Relaxed structures: FeAg3F7

In FeAg3F7, every Ag atom was replaced by Cu or Au. Each began in the structure of FeAg3F7, and the atoms and the lattice relaxed within its symmetry.

FeAg3F7 (Cmmm), spin-polarized, relaxed in PBEsol (GPAW):
{"group": "Cmmm", "cell": {"a": 7.4, "b": 10.635, "c": 3.901}, "sites": [["Ag", "2a", 0, 0, 0], ["Ag", "4f", 0.25, 0.25, 0.5], ["F", "2c", 0, 0.5, 0.5], ["F", "4j", 0, 0.139, 0.5], ["F", "8p", 0.1863, 0.3736, 0], ["Fe", "2b", 0, 0.5, 0]]}

FeCu3F7 (Cmmm), spin-polarized, unstable to distortion according to a learned potential, relaxed in PBEsol (GPAW):
{"group": "Cmmm", "cell": {"a": 6.539, "b": 10.231, "c": 3.888}, "sites": [["Cu", "2a", 0, 0, 0], ["Cu", "4f", 0.25, 0.25, 0.5], ["F", "2c", 0, 0.5, 0.5], ["F", "4j", 0, 0.1511, 0.5], ["F", "8p", 0.2277, 0.3743, 0], ["Fe", "2b", 0, 0.5, 0]]}

FeAu3F7 (Cmmm), spin-polarized, unstable to distortion according to a learned potential, relaxed in PBEsol (GPAW):
{"group": "Cmmm", "cell": {"a": 6.424, "b": 14.725, "c": 3.882}, "sites": [["Au", "2a", 0, 0, 0], ["Au", "4f", 0.25, 0.25, 0.5], ["F", "2c", 0, 0.5, 0.5], ["F", "4j", 0, 0.1637, 0.5], ["F", "8p", 0.2285, 0.4131, 0], ["Fe", "2b", 0, 0.5, 0]]}
